Relaxed surfaces of SSe9 (P3121)

Miller indices refer to the conventional cell with roughly a = 4.3 Å, c = 49.7 Å. A slab's termination, or an adsorbate's site, needn't be the most stable one. Unless it was free, the lattice is the bulk crystal's, which may come from another functional.

A (10-10) slab (9 S and 81 Se atoms), relaxed in r2SCAN+rVV10:
90
Lattice="4.3077 0 0 0 49.7035 0 0 0 23.1123" pbc="T T F"
Se 1.69 15.02 6.943
Se 1.713 19.88 6.942
S 1.75 0.034 6.999
Se 1.671 4.974 6.966
Se 1.675 9.998 6.977
Se 1.696 24.9 6.982
Se 1.674 29.924 7.007
Se 1.724 34.76 6.965
Se 1.734 39.785 6.971
Se 1.716 44.809 6.957
Se 3.118 48.155 7.734
Se 3.091 3.269 7.79
Se 3.095 8.298 7.8
Se 3.109 13.318 7.787
Se 3.122 18.166 7.756
Se 3.12 23.199 7.795
Se 3.11 28.227 7.818
S 3.011 33.157 7.776
Se 3.158 38.088 7.793
Se 3.142 43.119 7.79
S 1.717 16.589 8.513
Se 1.631 1.569 8.611
Se 1.674 46.477 8.64
Se 1.626 6.618 8.669
Se 1.635 11.653 8.673
Se 1.66 21.512 8.663
Se 1.647 26.544 8.69
Se 1.671 31.597 8.679
Se 1.689 36.413 8.67
Se 1.678 41.438 8.668
Se 3.783 4.928 10.705
Se 3.789 9.964 10.709
Se 3.794 15.006 10.714
Se 3.823 19.818 10.716
Se 3.809 24.849 10.716
Se 3.818 29.889 10.726
Se 3.839 34.703 10.694
Se 3.818 39.748 10.7
Se 3.812 44.783 10.697
S 3.864 -0.001 10.808
Se 0.974 48.139 11.544
Se 0.949 3.249 11.555
Se 0.953 8.284 11.556
Se 0.949 13.319 11.557
Se 0.974 18.132 11.568
Se 0.975 23.167 11.56
Se 0.984 28.203 11.561
S 0.872 33.136 11.556
Se 0.984 38.068 11.551
Se 0.975 43.104 11.553
S 3.864 16.569 12.304
Se 3.794 1.562 12.398
Se 3.789 6.603 12.403
Se 3.783 11.64 12.407
Se 3.812 21.488 12.415
Se 3.818 26.524 12.412
Se 3.839 31.569 12.418
Se 3.818 36.383 12.386
Se 3.809 41.422 12.397
Se 3.823 46.453 12.397
Se 1.635 4.914 14.439
Se 1.626 9.949 14.443
Se 1.678 24.834 14.445
Se 1.689 29.859 14.442
Se 1.671 34.674 14.433
Se 1.647 39.727 14.423
Se 1.66 44.759 14.45
Se 1.631 14.999 14.501
Se 1.674 19.794 14.472
S 1.717 49.683 14.599
Se 3.109 3.25 15.325
Se 3.095 8.27 15.312
Se 3.091 13.299 15.322
Se 3.142 23.152 15.322
Se 3.158 28.184 15.319
S 3.011 33.115 15.337
Se 3.11 38.044 15.294
Se 3.12 43.073 15.317
Se 3.118 18.116 15.378
Se 3.122 48.106 15.356
Se 1.675 6.569 16.135
Se 1.671 11.594 16.146
S 1.75 16.534 16.114
Se 1.734 26.486 16.142
Se 1.724 31.512 16.147
Se 1.674 36.348 16.105
Se 1.696 41.371 16.131
Se 1.69 1.548 16.169
Se 1.716 21.462 16.156
Se 1.713 46.391 16.171

A (11-20) slab (15 S and 135 Se atoms), relaxed in r2SCAN+rVV10 with the first 60 atoms held:
150
Lattice="7.4612 0 0 0 49.7035 0 0 0 24.0319" pbc="T T F"
S 0 16.568 10.488
Se 7.441 1.567 10.607
Se 7.436 6.607 10.62
Se 7.436 11.637 10.619
Se 0.025 21.499 10.619
Se 0.025 26.529 10.62
Se 0.02 31.569 10.607
Se 7.458 36.392 10.579
Se 0 41.42 10.576
Se 0.003 46.448 10.579
S 2.982 0 11.345
Se 4.559 3.256 11.302
Se 2.856 4.931 11.302
Se 4.555 8.284 11.301
Se 2.855 9.961 11.301
Se 4.557 13.312 11.297
Se 2.869 15.001 11.303
Se 4.592 18.135 11.303
Se 2.905 19.824 11.297
Se 4.606 23.175 11.301
Se 2.906 24.852 11.301
Se 4.605 28.205 11.302
Se 2.902 29.88 11.302
S 4.479 33.136 11.345
Se 2.889 34.703 11.268
Se 4.58 38.067 11.258
Se 2.88 39.743 11.258
Se 4.581 43.096 11.258
Se 2.881 44.773 11.258
Se 4.573 48.136 11.268
S 3.731 16.568 12.642
Se 3.728 36.392 12.733
Se 3.731 41.42 12.73
Se 3.733 46.448 12.733
Se 3.711 1.567 12.761
Se 3.706 6.607 12.774
Se 3.705 11.637 12.773
Se 3.756 21.499 12.773
Se 3.755 26.529 12.774
Se 3.75 31.569 12.761
Se 6.619 34.703 13.422
Se 0.849 38.067 13.412
Se 6.61 39.743 13.412
Se 0.851 43.096 13.412
Se 6.612 44.773 13.412
Se 0.842 48.136 13.422
S 6.713 0 13.499
Se 0.829 3.256 13.456
Se 6.587 4.931 13.455
Se 0.825 8.284 13.455
Se 6.586 9.961 13.454
Se 0.826 13.312 13.451
Se 6.599 15.001 13.457
Se 0.862 18.135 13.457
Se 6.635 19.824 13.451
Se 0.876 23.175 13.454
Se 6.636 24.852 13.455
Se 0.875 28.205 13.455
Se 6.632 29.88 13.456
S 0.749 33.136 13.499
S 2.984 0.009 7.019
Se 4.516 3.246 7.041
Se 2.896 4.943 7.024
Se 4.51 8.268 7.041
Se 2.901 9.969 7.035
Se 4.53 13.281 7.02
Se 2.92 14.992 6.998
Se 4.541 18.144 6.998
Se 2.932 19.855 7.02
Se 4.56 23.166 7.035
Se 2.951 24.867 7.041
Se 4.565 28.193 7.024
Se 2.945 29.889 7.041
S 4.477 33.127 7.019
Se 2.953 34.714 6.976
Se 4.552 38.058 6.975
Se 2.931 39.75 6.98
Se 4.53 43.089 6.98
Se 2.909 44.781 6.975
Se 4.508 48.125 6.976
S 3.731 16.568 8.35
Se 3.681 1.557 8.48
Se 3.693 6.602 8.534
Se 3.705 11.636 8.535
Se 3.756 21.5 8.535
Se 3.768 26.534 8.534
Se 3.781 31.579 8.48
Se 3.75 36.388 8.471
Se 3.731 41.42 8.478
Se 3.711 46.451 8.471
Se 0.806 3.243 9.135
Se 6.605 4.944 9.132
Se 0.8 8.268 9.124
Se 6.607 9.974 9.126
Se 0.798 13.292 9.117
Se 6.617 15.012 9.125
Se 0.844 18.124 9.125
Se 6.663 19.844 9.117
Se 0.854 23.162 9.126
Se 6.661 24.868 9.124
Se 0.856 28.192 9.132
Se 6.655 29.893 9.135
Se 6.661 34.712 9.083
Se 0.833 38.05 9.086
Se 6.638 39.755 9.081
Se 0.823 43.084 9.081
Se 6.628 44.789 9.086
Se 0.8 48.127 9.083
S 6.716 0.019 9.163
S 0.745 33.117 9.163
S 0 16.568 14.787
Se 7.442 1.565 14.897
Se 7.441 6.606 14.905
Se 7.435 11.639 14.903
Se 0.026 21.497 14.903
Se 0.02 26.529 14.905
Se 0.019 31.57 14.897
Se 7.455 36.394 14.864
Se 0 41.42 14.861
Se 0.007 46.446 14.864
Se 4.571 3.266 15.602
Se 2.855 4.927 15.608
Se 4.564 8.291 15.6
Se 2.852 9.959 15.606
Se 4.551 13.326 15.596
Se 2.861 15.005 15.649
Se 4.6 18.13 15.649
Se 2.91 19.809 15.596
Se 4.609 23.177 15.606
Se 2.898 24.845 15.6
Se 4.606 28.208 15.608
Se 2.891 29.869 15.602
Se 2.87 34.697 15.585
Se 4.564 38.068 15.58
Se 2.865 39.744 15.563
Se 4.597 43.095 15.563
Se 2.897 44.771 15.58
Se 4.592 48.142 15.585
S 4.488 33.146 15.683
S 2.973 49.693 15.683
Se 3.71 1.58 17.028
Se 3.711 6.611 17.022
Se 3.714 11.637 17.021
S 3.731 16.568 16.962
Se 3.747 21.498 17.021
Se 3.75 26.525 17.022
Se 3.751 31.556 17.028
Se 3.665 36.408 16.999
Se 3.731 41.42 16.982
Se 3.796 46.431 16.999

A (11-22) slab (15 S and 135 Se atoms), relaxed in r2SCAN+rVV10 with the first 82 atoms held:
150
Lattice="7.4612 0 0 0 49.8899 0 0 0 28.1002" pbc="T T F"
Se 0.826 12.932 11.242
Se 4.58 37.783 11.194
Se 0.003 46.192 11.241
Se 3.756 21.147 11.273
Se 2.88 39.453 11.338
Se 6.599 14.614 11.393
Se 4.581 42.794 11.628
Se 7.441 1.104 11.686
Se 0.862 17.736 11.663
Se 3.755 26.158 11.708
Se 6.635 19.419 11.804
Se 2.881 44.464 11.773
Se 7.436 6.124 12.134
Se 0.876 22.758 12.096
Se 3.75 31.18 12.131
Se 4.573 47.815 12.074
Se 6.636 24.428 12.242
S 2.982 49.369 12.286
Se 4.559 2.727 12.524
Se 0.875 27.769 12.532
Se 3.728 35.987 12.519
Se 7.436 11.136 12.567
Se 2.856 4.396 12.668
Se 6.632 29.437 12.677
S 0 16.059 12.862
Se 3.731 40.997 12.95
Se 4.555 7.736 12.957
S 0.749 32.677 13.001
Se 2.855 9.407 13.101
Se 6.619 34.245 13.06
Se 0.849 37.597 13.34
Se 4.557 12.746 13.387
Se 0.025 20.961 13.418
Se 3.733 46.006 13.387
Se 2.869 14.428 13.539
Se 6.61 39.267 13.484
Se 3.711 0.918 13.832
Se 4.592 17.55 13.809
Se 0.851 42.608 13.774
Se 2.905 19.233 13.95
Se 0.025 25.972 13.854
Se 6.612 44.278 13.919
Se 4.606 22.572 14.242
Se 0.842 47.629 14.22
Se 3.706 5.938 14.28
Se 0.02 30.994 14.276
Se 2.906 24.242 14.388
S 6.713 49.183 14.432
Se 0.829 2.541 14.67
Se 3.705 10.95 14.713
Se 4.605 27.583 14.678
Se 7.458 35.801 14.664
Se 6.587 4.21 14.814
Se 2.902 29.251 14.823
S 3.731 15.873 15.008
Se 0.825 7.55 15.103
S 4.479 32.491 15.147
Se 0 40.811 15.096
Se 6.586 9.221 15.247
Se 2.889 34.059 15.205
Se 0.826 12.56 15.533
Se 4.58 37.411 15.486
Se 0.003 45.82 15.533
Se 3.756 20.775 15.564
Se 2.88 39.081 15.63
Se 6.599 14.242 15.684
Se 4.581 42.422 15.92
Se 7.441 0.732 15.977
Se 0.862 17.364 15.955
Se 3.755 25.786 16
Se 6.635 19.047 16.096
Se 2.881 44.092 16.065
Se 7.436 5.752 16.426
Se 0.876 22.386 16.388
Se 3.75 30.808 16.422
Se 4.573 47.443 16.365
Se 6.636 24.056 16.533
S 2.982 48.997 16.577
Se 4.559 2.355 16.815
Se 0.875 27.397 16.823
Se 3.728 35.615 16.81
Se 7.436 10.764 16.859
Se 0.59 13.409 6.788
Se 6.506 14.952 7.103
Se 0.56 18.127 7.379
Se 6.46 19.892 7.635
Se 0.773 23.13 7.844
Se 6.64 24.837 8.008
Se 0.819 28.137 8.269
Se 6.663 29.827 8.434
Se 4.929 13.607 8.497
S 7.43 16.503 8.709
S 0.733 33.051 8.692
Se 6.67 34.634 8.794
Se 3.055 14.9 8.89
Se 0.812 37.958 9.079
Se 7.442 21.363 9.225
Se 6.658 39.646 9.234
Se 4.559 17.964 9.479
Se 0.815 42.957 9.503
Se 2.903 19.661 9.625
Se 0.024 26.359 9.634
Se 6.659 44.648 9.62
Se 4.571 22.944 9.933
Se 0.795 47.995 9.907
Se 0.044 31.381 10.014
Se 2.912 24.639 10.08
S 6.733 49.573 10.106
Se 0.82 2.903 10.393
Se 4.577 27.946 10.367
Se 0.014 36.167 10.43
Se 6.651 4.59 10.498
Se 2.914 29.641 10.522
S 3.689 16.226 10.575
Se 0.813 7.914 10.809
S 4.476 32.846 10.825
Se 6.655 9.608 10.921
Se 2.933 34.447 10.881
Se 0.006 41.181 10.865
Se 2.877 4.026 16.996
Se 6.619 29.051 16.96
S 0.002 15.69 17.128
Se 3.733 40.626 17.219
S 0.757 32.309 17.316
Se 6.6 33.863 17.358
Se 4.54 7.347 17.616
Se 2.752 8.942 17.551
Se 0.836 37.221 17.639
Se 0.027 20.592 17.661
Se 3.741 45.632 17.656
Se 6.596 38.889 17.773
Se 3.708 0.543 18.106
Se 0.03 25.601 18.097
Se 0.868 42.223 18.059
Se 6.63 43.888 18.227
Se 0.022 30.61 18.523
Se 0.863 47.239 18.519
Se 3.693 5.445 18.718
S 6.701 48.763 18.766
Se 7.405 35.443 18.912
Se 0.794 2.146 18.984
Se 6.485 3.737 19.128
Se 2.982 10.624 19.143
Se 0.007 40.432 19.331
Se 0.861 6.925 19.441
Se 7.195 8.983 19.847
Se 0.078 45.411 19.784
Se 7.448 0.323 20.255
Se 7.283 5.255 20.745
Se 1.533 9.96 20.932

A (11-21) slab (15 S and 135 Se atoms), relaxed in r2SCAN+rVV10 with the first 60 atoms held:
150
Lattice="7.4612 0 0 3.7306 49.7502 0 0 0 25.8286" pbc="T T F"
Se 8.311 37.867 10.807
Se 6.61 39.542 10.88
Se 7.436 6.371 10.96
Se 8.312 42.892 11.025
Se 6.612 44.567 11.098
Se 7.436 11.396 11.177
S 7.461 16.328 11.259
Se 8.303 47.927 11.254
S 6.713 49.489 11.398
Se 4.559 2.994 11.496
Se 2.856 4.667 11.568
Se 7.486 21.249 11.604
Se 4.555 8.017 11.713
Se 2.855 9.692 11.785
Se 7.486 26.274 11.823
Se 4.557 13.04 11.927
Se 2.869 14.727 12.005
Se 7.481 31.31 12.028
Se 4.592 17.859 12.141
Se 2.905 19.546 12.209
Se 7.458 36.13 12.208
Se 4.606 22.894 12.357
Se 2.906 24.569 12.43
Se 7.461 41.153 12.423
Se 4.605 27.919 12.576
Se 2.902 29.593 12.649
Se 7.464 46.176 12.644
S 4.479 32.844 12.833
Se 2.889 34.413 12.824
Se 3.711 1.243 12.881
Se 4.58 37.774 12.959
Se 10.341 39.448 13.031
Se 3.706 6.278 13.112
Se 4.581 42.799 13.177
Se 10.342 44.473 13.249
Se 3.705 11.303 13.328
S 3.731 16.235 13.411
Se 4.573 47.834 13.405
Se 0.829 2.901 13.648
S 10.443 49.396 13.55
Se 6.587 4.574 13.72
Se 3.756 21.156 13.755
Se 0.825 7.924 13.865
Se 6.586 9.599 13.937
Se 3.755 26.181 13.974
Se 8.287 12.947 14.079
Se 6.599 14.634 14.157
Se 3.75 31.217 14.18
Se 8.323 17.766 14.293
Se 6.635 19.453 14.361
Se 3.728 36.036 14.36
Se 8.337 22.801 14.509
Se 6.636 24.476 14.582
Se 3.731 41.06 14.575
Se 8.336 27.826 14.728
Se 6.632 29.499 14.801
Se 3.733 46.083 14.796
Se 7.441 1.15 15.033
S 8.21 32.75 14.985
Se 6.619 34.319 14.976
Se 7.932 48.142 6.967
S 2.728 0.059 7.197
Se 4.427 3.228 7.222
Se 2.806 4.92 7.329
Se 4.471 8.214 7.451
Se 2.865 9.915 7.528
Se 4.512 13.207 7.652
Se 2.906 14.919 7.704
Se 4.533 18.062 7.838
Se 2.926 19.772 7.937
Se 4.56 23.073 8.095
Se 2.952 24.772 8.172
Se 4.573 28.092 8.304
Se 7.293 46.447 8.34
Se 2.956 29.788 8.388
S 4.488 33.021 8.517
Se 2.966 34.609 8.537
Se 3.648 1.497 8.632
Se 4.572 37.944 8.678
Se 10.42 39.642 8.734
Se 3.664 6.495 8.885
Se 4.548 42.999 8.856
Se 10.327 44.665 8.88
Se 3.688 11.503 9.097
S 3.723 16.431 9.121
Se 4.561 47.985 9.053
S 10.424 49.565 9.128
Se 0.759 3.067 9.325
Se 6.574 4.787 9.4
Se 0.786 8.1 9.536
Se 3.754 21.346 9.522
Se 6.591 9.804 9.617
Se 8.253 13.118 9.746
Se 3.768 26.371 9.738
Se 6.61 14.835 9.833
Se 3.784 31.41 9.905
Se 8.3 17.944 9.965
Se 6.657 19.662 10.032
Se 3.759 36.219 10.103
Se 8.315 22.976 10.184
Se 6.66 24.68 10.256
Se 3.76 41.268 10.277
Se 8.318 28 10.408
Se 3.683 46.258 10.439
Se 6.655 29.7 10.484
Se 6.672 34.518 10.634
Se 7.357 1.295 10.66
S 8.214 32.917 10.652
Se 8.306 37.662 15.098
Se 7.438 6.188 15.241
Se 6.62 39.359 15.179
Se 8.287 42.729 15.267
Se 6.561 44.398 15.369
Se 7.434 11.214 15.457
S 7.462 16.142 15.554
Se 8.293 47.747 15.594
S 6.691 49.31 15.721
Se 4.569 2.825 15.791
Se 2.85 4.481 15.866
Se 7.49 21.061 15.883
Se 4.562 7.839 16.006
Se 2.85 9.505 16.084
Se 7.487 26.087 16.103
Se 4.551 12.868 16.222
Se 2.861 14.543 16.347
Se 7.489 31.123 16.313
Se 4.602 17.662 16.484
Se 2.912 19.342 16.503
Se 7.461 35.938 16.494
Se 4.613 22.702 16.657
Se 2.902 24.369 16.724
Se 7.457 40.999 16.674
Se 4.615 27.723 16.877
Se 2.899 29.379 16.944
Se 7.38 46.007 16.903
Se 3.696 1.085 17.141
Se 2.88 34.184 17.135
S 4.501 32.637 17.166
Se 4.554 37.545 17.278
Se 10.285 39.177 17.311
Se 3.707 6.101 17.353
Se 10.111 44.066 17.419
Se 4.345 42.57 17.482
Se 3.713 11.119 17.571
S 3.731 16.046 17.727
Se 3.752 20.966 17.999
Se 3.76 25.981 18.218
Se 3.765 30.994 18.444
Se 3.681 35.821 18.628
Se 3.572 40.781 18.856

A (01-11) slab (9 S and 81 Se atoms), relaxed in r2SCAN+rVV10 with the first 35 atoms held:
90
Lattice="4.3077 0 0 -2.1539 49.8433 0 0 0 26.2397" pbc="T T F"
Se -0.475 20.265 11.043
Se -0.476 41.924 11.075
Se 0.995 28.686 11.267
Se -0.509 15.454 11.39
Se -0.48 36.91 11.453
Se 0.997 23.67 11.643
Se 3.788 10.428 11.759
Se -0.475 32.103 11.849
Se 0.984 18.644 12.015
Se 3.788 5.412 12.137
Se -0.477 27.078 12.24
Se 0.955 13.833 12.354
S 3.876 0.502 12.606
Se -0.476 22.062 12.616
Se 0.952 8.819 12.733
Se 1.678 45.419 12.85
S -0.432 17.136 12.859
Se 0.955 3.806 13.112
Se 1.677 40.403 13.225
Se -0.52 12.226 13.329
Se -1.17 48.838 13.45
Se 1.679 35.379 13.616
Se 3.788 7.211 13.707
Se -1.157 43.811 13.823
Se 1.674 30.572 14.013
Se 3.799 2.184 14.075
Se -1.158 38.796 14.199
Se 1.678 25.558 14.39
Se 1.679 47.217 14.423
S -1.289 33.88 14.593
Se 1.679 20.544 14.763
Se 1.678 42.203 14.795
Se -1.158 28.965 14.987
Se 1.645 15.733 15.11
Se 1.674 37.189 15.173
Se 1.721 24.977 6.95
Se 1.701 20.005 7.307
Se 1.687 15.173 7.644
Se -0.654 28.038 7.631
Se 3.119 23.352 7.909
Se 1.681 10.169 8.036
Se 3.117 18.361 8.241
Se 1.683 5.161 8.408
Se 1.965 26.83 8.486
Se 3.108 13.537 8.603
S 1.769 0.244 8.812
Se 1.65 21.753 8.909
Se 3.102 8.539 8.986
S 1.71 16.844 9.104
Se -0.427 45.167 9.13
Se 3.106 3.527 9.361
Se -0.424 40.148 9.509
Se 1.632 11.944 9.606
Se 0.982 48.563 9.662
Se -0.418 35.121 9.89
Se 1.633 6.931 9.98
Se 0.993 43.535 10.08
Se 1.646 1.894 10.306
Se -0.449 30.305 10.289
Se 0.995 38.515 10.459
Se -0.465 25.291 10.658
Se -0.462 46.954 10.686
S 0.866 33.594 10.839
Se 3.141 23.95 15.396
Se 1.633 10.704 15.48
Se 1.596 32.361 15.597
Se 3.119 18.921 15.773
Se 1.633 5.69 15.861
Se 1.72 27.344 15.956
Se 3.105 14.112 16.079
Se 1.719 22.315 16.336
S 1.719 0.781 16.365
Se 3.102 9.097 16.479
S 1.75 17.389 16.605
Se -0.479 45.707 16.572
Se 3.108 4.095 16.865
Se -0.468 40.711 16.911
Se 1.685 12.483 17.042
Se -0.398 35.715 17.219
Se 0.973 49.11 17.233
Se 1.681 7.467 17.429
Se -0.377 30.988 17.357
Se 0.992 44.105 17.565
Se 1.688 2.455 17.822
Se 1.021 39.12 17.898
S 1.001 34.229 18.173
Se -0.437 47.46 18.168
Se -0.432 42.469 18.499
Se -0.413 37.468 18.796
Se -0.314 32.622 18.963

A (01-11) slab (9 S and 81 Se atoms), relaxed in r2SCAN+rVV10 with the first 35 atoms held:
90
Lattice="4.3077 0 0 -2.1539 49.8433 0 0 0 26.2397" pbc="T T F"
Se -0.475 20.265 11.043
Se -0.476 41.924 11.075
Se 0.995 28.686 11.267
Se -0.509 15.454 11.39
Se -0.48 36.91 11.453
Se 0.997 23.67 11.643
Se 3.788 10.428 11.759
Se -0.475 32.103 11.849
Se 0.984 18.644 12.015
Se 3.788 5.412 12.137
Se -0.477 27.078 12.24
Se 0.955 13.833 12.354
S 3.876 0.502 12.606
Se -0.476 22.062 12.616
Se 0.952 8.819 12.733
Se 1.678 45.419 12.85
S -0.432 17.136 12.859
Se 0.955 3.806 13.112
Se 1.677 40.403 13.225
Se -0.52 12.226 13.329
Se -1.17 48.838 13.45
Se 1.679 35.379 13.616
Se 3.788 7.211 13.707
Se -1.157 43.811 13.823
Se 1.674 30.572 14.013
Se 3.799 2.184 14.075
Se -1.158 38.796 14.199
Se 1.678 25.558 14.39
Se 1.679 47.217 14.423
S -1.289 33.88 14.593
Se 1.679 20.544 14.763
Se 1.678 42.203 14.795
Se -1.158 28.965 14.987
Se 1.645 15.733 15.11
Se 1.674 37.189 15.173
Se 1.695 24.992 6.914
Se 1.689 20.018 7.3
Se 1.683 15.183 7.637
Se -0.543 27.942 7.641
Se 3.091 23.376 7.879
Se 1.678 10.177 8.029
Se 3.108 18.375 8.232
Se 1.681 5.167 8.4
Se 1.962 26.852 8.443
Se 3.105 13.547 8.595
S 1.766 0.248 8.804
Se 1.635 21.771 8.895
Se 3.1 8.546 8.978
S 1.705 16.855 9.097
Se -0.43 45.168 9.127
Se 3.104 3.533 9.352
Se -0.426 40.148 9.508
Se 1.632 11.953 9.598
Se 0.979 48.567 9.655
Se -0.422 35.122 9.891
Se 1.632 6.938 9.971
Se 0.991 43.536 10.078
Se 1.645 1.899 10.297
Se -0.447 30.304 10.289
Se 0.994 38.515 10.457
Se -0.458 25.288 10.662
Se -0.462 46.958 10.681
S 0.863 33.595 10.839
Se 3.142 23.949 15.392
Se 1.633 10.7 15.483
Se 1.644 32.371 15.577
Se 3.118 18.921 15.774
Se 1.634 5.684 15.867
Se 1.722 27.342 15.957
Se 3.104 14.112 16.079
Se 1.72 22.316 16.336
S 1.718 0.775 16.374
Se 3.101 9.095 16.483
S 1.749 17.389 16.606
Se -0.481 45.697 16.58
Se 3.107 4.09 16.871
Se -0.468 40.694 16.926
Se 1.684 12.483 17.043
Se 0.971 49.103 17.24
Se -0.407 35.692 17.279
Se 1.68 7.463 17.434
Se -0.392 30.906 17.55
Se 0.989 44.094 17.572
Se 1.688 2.45 17.831
Se 1.017 39.105 17.92
S 0.984 34.209 18.215
Se -0.438 47.452 18.175
Se -0.434 42.458 18.509
Se -0.412 37.462 18.842
Se -0.311 32.584 19.071

A (10-11) slab (9 S and 81 Se atoms), relaxed in r2SCAN+rVV10 with the first 37 atoms held:
90
Lattice="4.3077 0 0 2.1539 49.8433 0 0 0 26.4953" pbc="T T F"
Se 0.952 7.702 11.007
Se 3.832 19.272 11.044
Se 3.799 0.941 11.344
Se 0.955 12.716 11.381
Se 3.831 24.285 11.425
Se 3.788 5.966 11.73
Se 0.984 17.524 11.764
Se 3.828 29.299 11.8
Se 3.788 10.982 12.105
Se 0.997 22.55 12.146
Se 3.833 34.112 12.125
S 3.876 15.907 12.374
Se 5.303 27.565 12.523
Se 3.831 39.138 12.489
Se 3.832 20.815 12.868
S 5.172 32.484 12.867
Se 3.832 44.154 12.866
Se 3.831 25.83 13.246
Se 5.303 37.403 13.211
S 3.876 49.062 13.361
Se 1.634 4.143 13.629
Se 3.833 30.857 13.609
Se 5.304 42.419 13.588
Se 3.828 35.669 13.935
Se 1.634 9.159 14.004
Se 5.291 47.444 13.97
Se 3.831 40.683 14.31
Se 3.109 2.409 14.354
Se 1.645 14.184 14.39
Se 3.106 7.423 14.727
Se 3.832 45.697 14.69
Se 1.679 18.993 14.764
Se 1.645 0.662 15.064
Se 3.109 12.437 15.101
Se 1.678 24.006 15.145
Se 1.634 5.687 15.45
Se 3.138 17.245 15.484
Se 1.82 14.746 7.027
Se 1.602 19.654 7.295
Se 3.44 13.301 7.575
Se 1.656 24.629 7.701
Se 3.022 17.882 7.931
Se 1.671 29.622 8.092
Se 3.077 22.869 8.379
Se 1.727 34.441 8.402
S 1.692 16.256 8.71
Se 3.107 27.87 8.771
Se 1.738 39.455 8.775
S 3.015 32.786 9.095
Se 6.039 44.469 9.147
Se 1.619 21.14 9.151
Se 1.644 26.137 9.532
Se 3.16 37.7 9.469
S 6.061 49.381 9.612
Se 3.155 42.717 9.84
Se 3.846 4.444 9.915
Se 1.68 31.165 9.885
Se 1.691 35.968 10.222
Se 3.126 47.744 10.201
Se 3.849 9.463 10.288
Se 0.953 2.689 10.631
Se 5.999 40.977 10.59
Se 3.824 14.47 10.66
Se 5.994 45.993 10.962
Se 1.69 29.008 15.511
Se 1.661 10.697 15.815
Se 1.685 33.809 15.848
Se 3.147 22.264 15.884
S 1.777 15.605 16.106
Se 5.971 38.839 16.203
Se 3.162 27.275 16.26
Se 1.73 20.509 16.585
S 3.023 32.187 16.631
Se 5.978 43.841 16.6
Se 1.739 25.524 16.961
Se 3.128 37.102 16.952
S 6.033 48.72 17.122
Se 1.735 30.533 17.33
Se 3.133 42.101 17.341
Se 3.781 3.787 17.365
Se 1.692 35.352 17.639
Se 3.833 8.853 17.846
Se 3.131 47.096 17.76
Se 6.017 40.348 18.03
Se 0.947 2.067 18.118
Se 6.028 45.329 18.445
Se 0.92 7.007 18.648
Se 3.834 0.305 18.819
Se 3.793 5.252 19.225
Se 3.836 10.405 19.434

A (10-11) slab (9 S and 81 Se atoms), relaxed in r2SCAN+rVV10 with the first 37 atoms held:
90
Lattice="4.3077 0 0 2.1539 49.8433 0 0 0 26.4953" pbc="T T F"
Se 0.952 7.702 11.007
Se 3.832 19.272 11.044
Se 3.799 0.941 11.344
Se 0.955 12.716 11.381
Se 3.831 24.285 11.425
Se 3.788 5.966 11.73
Se 0.984 17.524 11.764
Se 3.828 29.299 11.8
Se 3.788 10.982 12.105
Se 0.997 22.55 12.146
Se 3.833 34.112 12.125
S 3.876 15.907 12.374
Se 5.303 27.565 12.523
Se 3.831 39.138 12.489
Se 3.832 20.815 12.868
S 5.172 32.484 12.867
Se 3.832 44.154 12.866
Se 3.831 25.83 13.246
Se 5.303 37.403 13.211
S 3.876 49.062 13.361
Se 1.634 4.143 13.629
Se 3.833 30.857 13.609
Se 5.304 42.419 13.588
Se 3.828 35.669 13.935
Se 1.634 9.159 14.004
Se 5.291 47.444 13.97
Se 3.831 40.683 14.31
Se 3.109 2.409 14.354
Se 1.645 14.184 14.39
Se 3.106 7.423 14.727
Se 3.832 45.697 14.69
Se 1.679 18.993 14.764
Se 1.645 0.662 15.064
Se 3.109 12.437 15.101
Se 1.678 24.006 15.145
Se 1.634 5.687 15.45
Se 3.138 17.245 15.484
Se 1.88 14.811 6.891
Se 1.597 19.692 7.262
Se 3.644 13.515 7.398
Se 1.653 24.649 7.689
Se 3.022 17.921 7.909
Se 1.667 29.634 8.086
Se 3.075 22.891 8.368
Se 1.723 34.45 8.395
S 1.7 16.277 8.62
Se 3.103 27.883 8.767
Se 1.735 39.462 8.768
Se 1.616 21.16 9.127
S 3.012 32.795 9.089
Se 6.036 44.474 9.141
Se 1.641 26.15 9.524
Se 3.157 37.707 9.464
S 6.059 49.383 9.61
Se 3.153 42.722 9.835
Se 3.846 4.444 9.916
Se 1.678 31.175 9.88
Se 1.688 35.975 10.216
Se 3.124 47.747 10.198
Se 3.849 9.462 10.289
Se 0.954 2.689 10.632
Se 5.997 40.983 10.585
Se 3.84 14.477 10.657
Se 5.992 45.996 10.959
Se 1.687 29.005 15.516
Se 1.664 10.696 15.816
Se 3.147 22.264 15.886
Se 1.684 33.804 15.852
S 1.776 15.605 16.105
Se 5.969 38.834 16.209
Se 3.159 27.273 16.264
Se 1.729 20.509 16.586
S 3.02 32.183 16.638
Se 5.974 43.835 16.605
Se 1.736 25.522 16.964
Se 3.124 37.097 16.959
S 6.022 48.715 17.128
Se 1.731 30.529 17.336
Se 3.128 42.096 17.348
Se 3.77 3.779 17.369
Se 1.688 35.348 17.644
Se 3.811 8.844 17.85
Se 3.12 47.092 17.767
Se 6.012 40.343 18.037
Se 0.937 2.061 18.123
Se 6.018 45.323 18.451
Se 0.892 6.995 18.658
Se 3.825 0.299 18.826
Se 3.766 5.24 19.234
Se 3.808 10.406 19.427
